Relaxed structures: P-6m2 WC(10-11) on P-3m1 MgO2H2(0001)

6 cells of WC(10-11) on 8 of MgO2H2(0001), with [1-543] along [5-4-10]; the film is strained by +2.6% and −0.5% in the plane and −0.5% along its normal. The learned potential PET-MAD placed the film on the substrate, for up to three pairs of terminations. DFT then relaxed up to 6 Å on each side of the interface, with the rest of the substrate held and the rest of the film rigid, and the same atoms of each slab alone.

The interface (42 C, 64 H, 32 Mg, 64 O and 42 W atoms), relaxed in r2SCAN+rVV10:
244
Lattice="-1.5599 8.1053 0 -7.7993 -2.7018 0 0 0 44.8" pbc="T T F"
H -6.228 -1.811 7.003
H -7.788 0.891 7.003
H -4.668 0.891 7.003
H -1.549 0.891 7.003
H -6.228 3.593 7.003
H -3.109 3.593 7.003
H -4.668 6.295 7.003
H -1.549 6.295 7.003
O -6.234 -1.805 7.958
O -7.794 0.896 7.958
O -4.675 0.896 7.958
O -1.555 0.896 7.958
O -6.234 3.598 7.958
O -3.115 3.598 7.958
O -4.675 6.3 7.958
O -1.555 6.3 7.958
Mg -6.235 -0.004 8.982
Mg -3.115 -0.004 8.982
Mg -7.795 2.698 8.982
Mg -4.675 2.698 8.982
Mg -1.555 2.698 8.982
Mg -9.355 5.399 8.982
Mg -6.235 5.399 8.982
Mg -3.115 5.399 8.982
O -7.793 -0.906 10.028
O -4.673 -0.906 10.028
O -6.233 1.796 10.028
O -3.113 1.796 10.028
O -7.793 4.498 10.028
O -4.673 4.498 10.028
O -1.553 4.498 10.028
O -3.113 7.2 10.028
H -7.797 -0.904 10.987
H -4.678 -0.904 10.987
H -6.237 1.798 10.987
H -3.118 1.798 10.987
H -7.797 4.5 10.987
H -4.678 4.5 10.987
H -1.558 4.5 10.987
H -3.118 7.202 10.987
H -6.239 -1.801 11.608
H -7.799 0.901 11.608
H -4.68 0.901 11.608
H -1.56 0.901 11.608
H -6.239 3.602 11.608
H -3.12 3.602 11.608
H -4.68 6.304 11.608
H -1.56 6.304 11.608
O -6.239 -1.801 12.573
O -7.799 0.901 12.573
O -4.68 0.901 12.573
O -1.56 0.901 12.573
O -6.239 3.602 12.573
O -3.12 3.602 12.573
O -4.68 6.304 12.573
O -1.56 6.304 12.573
Mg -6.239 0 13.61
Mg -3.12 0 13.61
Mg 0 0 13.61
Mg -7.799 2.702 13.61
Mg -4.68 2.702 13.61
Mg -1.56 2.702 13.61
Mg -6.239 5.404 13.61
Mg -3.12 5.404 13.61
O -7.799 -0.901 14.648
O -4.68 -0.901 14.648
O -6.239 1.801 14.648
O -3.12 1.801 14.648
O -7.799 4.503 14.648
O -4.68 4.503 14.648
O -1.56 4.503 14.648
O -3.12 7.205 14.648
H -7.799 -0.901 15.613
H -4.68 -0.901 15.613
H -6.239 1.801 15.613
H -3.12 1.801 15.613
H -7.799 4.503 15.613
H -4.68 4.503 15.613
H -1.56 4.503 15.613
H -3.12 7.205 15.613
H -6.239 -1.801 16.181
H -7.799 0.901 16.181
H -4.68 0.901 16.181
H -1.56 0.901 16.181
H -6.239 3.602 16.181
H -3.12 3.602 16.181
H -4.68 6.304 16.181
H -1.56 6.304 16.181
O -6.239 -1.801 17.146
O -7.799 0.901 17.146
O -4.68 0.901 17.146
O -1.56 0.901 17.146
O -6.239 3.602 17.146
O -3.12 3.602 17.146
O -4.68 6.304 17.146
O -1.56 6.304 17.146
Mg -6.239 0 18.184
Mg -3.12 0 18.184
Mg 0 0 18.184
Mg -7.799 2.702 18.184
Mg -4.68 2.702 18.184
Mg -1.56 2.702 18.184
Mg -6.239 5.404 18.184
Mg -3.12 5.404 18.184
O -7.799 -0.901 19.222
O -4.68 -0.901 19.222
O -6.239 1.801 19.222
O -3.12 1.801 19.222
O -7.799 4.503 19.222
O -4.68 4.503 19.222
O -1.56 4.503 19.222
O -3.12 7.205 19.222
H -7.883 -0.988 20.175
H -4.654 -0.904 20.183
H -6.192 1.798 20.182
H -3.142 1.927 20.175
H -1.469 4.374 20.171
H -7.808 4.49 20.183
H -4.742 4.594 20.177
H -2.993 7.164 20.174
H -6.205 -1.751 20.745
H -7.695 0.775 20.746
H -1.792 0.742 20.843
H -4.562 0.887 20.829
H -6.186 3.595 20.751
H -3.195 3.721 20.83
H -1.622 6.103 20.808
H -4.544 6.416 20.899
O -6.225 -1.802 21.705
O -7.813 0.843 21.698
O -6.218 3.597 21.711
O -1.603 0.817 21.784
O -4.636 0.884 21.786
O -3.13 3.57 21.777
O -1.605 6.244 21.759
O -4.622 6.305 21.85
Mg -7.776 2.669 22.73
Mg -1.568 2.652 22.693
Mg -9.315 5.404 22.667
Mg -6.23 -0.034 22.816
Mg -4.715 2.673 22.843
Mg -6.236 5.378 22.807
Mg -3.128 -0.014 22.932
Mg -3.118 5.315 22.883
O -6.278 1.762 23.745
O -7.853 4.479 23.726
O -7.889 -0.939 23.821
O -4.683 -0.943 23.814
O -3.12 1.835 23.947
O -4.706 4.46 23.881
O -1.473 4.452 23.92
O -2.974 7.049 24.101
H -2.058 6.89 24.416
H -0.98 3.815 24.54
H -0.527 1.357 24.608
H -2.974 2.535 24.625
H -6.4 1.781 24.716
H -7.878 4.237 24.679
H -4.691 4.954 24.734
H -4.759 -0.707 24.765
W -7.43 -0.189 26.432
W -3.571 1.185 26.407
W -5.386 3.413 26.433
W -1.448 4.728 26.392
W -7.198 5.657 26.448
W -3.328 7.059 26.362
C -5.241 -0.239 26.617
C -1.375 1.088 26.633
C -7.06 1.991 26.637
C -3.17 3.347 26.638
C -8.898 4.223 26.595
C -4.999 5.611 26.62
W -3.969 -1.069 28.192
W -0.092 0.264 28.181
W -5.793 1.176 28.207
W -1.901 2.532 28.19
W -7.626 3.417 28.196
W -3.713 4.792 28.182
C -7.5 -0.237 28.494
C -3.598 1.119 28.495
C -5.42 3.369 28.498
C -1.517 4.717 28.491
C -7.244 5.615 28.496
C -3.341 6.971 28.491
W -6.21 -1.044 30.075
W -2.307 0.305 30.078
W -8.028 1.208 30.079
W -4.123 2.56 30.076
W -5.945 4.81 30.075
W -2.05 6.161 30.073
C -4.025 -1.117 30.379
C -0.128 0.233 30.377
C -5.845 1.134 30.386
C -1.945 2.486 30.381
C -7.667 3.384 30.382
C -3.766 4.738 30.376
W -4.542 0.334 31.945
W -0.643 1.685 31.945
W -6.362 2.585 31.945
W -2.463 3.936 31.945
W -8.182 4.837 31.945
W -4.282 6.188 31.945
C -6.255 -1.086 32.255
C -2.356 0.265 32.255
C -8.075 1.165 32.255
C -4.175 2.516 32.255
C -5.995 4.768 32.255
C -2.095 6.118 32.255
W -6.769 0.367 33.827
W -2.87 1.717 33.827
W -8.589 2.618 33.827
W -4.69 3.969 33.827
W -6.51 6.22 33.827
W -2.61 7.571 33.827
C -4.59 0.29 34.123
C -0.69 1.641 34.123
C -6.41 2.541 34.123
C -2.51 3.892 34.123
C -8.23 4.793 34.123
C -4.33 6.144 34.123
W -7.179 -1.852 35.725
W -3.28 -0.501 35.725
W -5.099 1.75 35.725
W -1.2 3.101 35.725
W -6.919 4.002 35.725
W -3.02 5.353 35.725
C -6.807 0.332 36.009
C -2.908 1.683 36.009
C -8.627 2.584 36.009
C -4.728 3.934 36.009
C -6.547 6.186 36.009
C -2.648 7.537 36.009
W -5.471 -0.435 37.551
W -1.571 0.916 37.551
W -7.291 1.817 37.551
W -3.391 3.168 37.551
W -5.211 5.419 37.551
W -1.311 6.77 37.551
C -7.258 -1.911 37.834
C -3.358 -0.56 37.834
C -5.178 1.691 37.834
C -1.278 3.042 37.834
C -6.998 3.943 37.834
C -3.098 5.293 37.834

The strained slab of P-6m2 WC(10-11) alone (42 C and 42 W atoms), relaxed in r2SCAN+rVV10:
84
Lattice="-1.5599 8.1053 0 -7.7993 -2.7018 0 0 0 25.6" pbc="T T F"
W -7.4 -0.228 7.093
W -3.5 1.123 7.093
W -5.32 3.375 7.093
W -1.421 4.726 7.093
W -7.14 5.626 7.093
W -3.24 6.977 7.093
C -5.23 -0.312 7.302
C -1.33 1.039 7.302
C -7.049 1.94 7.302
C -3.15 3.291 7.302
C -8.869 4.191 7.302
C -4.97 5.542 7.302
W -7.837 -2.468 8.867
W -3.937 -1.117 8.867
W -5.757 1.135 8.867
W -1.857 2.486 8.867
W -7.577 3.386 8.867
W -3.677 4.737 8.867
C -7.46 -0.28 9.159
C -3.561 1.071 9.159
C -5.38 3.323 9.159
C -1.481 4.674 9.159
C -7.2 5.574 9.159
C -3.301 6.925 9.159
W -6.163 -1.082 10.743
W -2.263 0.269 10.743
W -7.983 1.17 10.743
W -4.083 2.521 10.743
W -5.903 4.772 10.743
W -2.003 6.123 10.743
C -3.981 -1.155 11.051
C -0.081 0.196 11.051
C -5.801 1.097 11.051
C -1.901 2.448 11.051
C -7.621 3.348 11.051
C -3.721 4.699 11.051
W -4.498 0.297 12.613
W -0.598 1.648 12.613
W -6.318 2.548 12.613
W -2.418 3.899 12.613
W -8.138 4.8 12.613
W -4.238 6.151 12.613
C -6.211 -1.123 12.923
C -2.311 0.228 12.923
C -8.031 1.129 12.923
C -4.131 2.479 12.923
C -5.951 4.731 12.923
C -2.051 6.082 12.923
W -6.725 0.33 14.495
W -2.825 1.681 14.495
W -8.545 2.581 14.495
W -4.645 3.932 14.495
W -6.465 6.184 14.495
W -2.565 7.535 14.495
C -4.545 0.253 14.792
C -0.646 1.604 14.792
C -6.365 2.505 14.792
C -2.466 3.855 14.792
C -8.185 4.756 14.792
C -4.285 6.107 14.792
W -7.135 -1.889 16.393
W -3.235 -0.538 16.393
W -5.055 1.714 16.393
W -1.155 3.064 16.393
W -6.875 3.965 16.393
W -2.975 5.316 16.393
C -6.763 0.295 16.677
C -2.863 1.646 16.677
C -8.583 2.547 16.677
C -4.683 3.898 16.677
C -6.503 6.149 16.677
C -2.603 7.5 16.677
W -5.426 -0.471 18.219
W -1.527 0.879 18.219
W -7.246 1.78 18.219
W -3.347 3.131 18.219
W -9.066 4.032 18.219
W -5.166 5.383 18.219
C -7.213 -1.948 18.503
C -3.314 -0.597 18.503
C -5.134 1.654 18.503
C -1.234 3.005 18.503
C -6.954 3.906 18.503
C -3.054 5.257 18.503
